Relaxed crystal structures

CrBS3 (R-3c), relaxed in PBE:
{"group": "R-3c", "cell": {"a": 5.679, "c": 17.239}, "sites": [["Cr", "6b", 0, 0, 0], ["B", "6a", 0, 0, 0.25], ["S", "18e", 0.3196, 0, 0.25]]}

LiVF3 (R-3c), relaxed in PBE:
{"group": "R-3c", "cell": {"a": 5.292, "c": 14.384}, "sites": [["V", "6b", 0, 0, 0], ["Li", "6a", 0, 0, 0.25], ["F", "18e", 0.3491, 0, 0.25]]}

LiVBr3 (R-3c), relaxed in PBE:
{"group": "R-3c", "cell": {"a": 6.854, "c": 18.151}, "sites": [["V", "6b", 0, 0, 0], ["Li", "6a", 0, 0, 0.25], ["Br", "18e", 0.3646, 0, 0.25]]}

CuVI3 (R-3c), relaxed in PBE:
{"group": "R-3c", "cell": {"a": 7.196, "c": 20.059}, "sites": [["V", "6b", 0, 0, 0], ["Cu", "6a", 0, 0, 0.25], ["I", "18e", 0.3525, 0, 0.25]]}
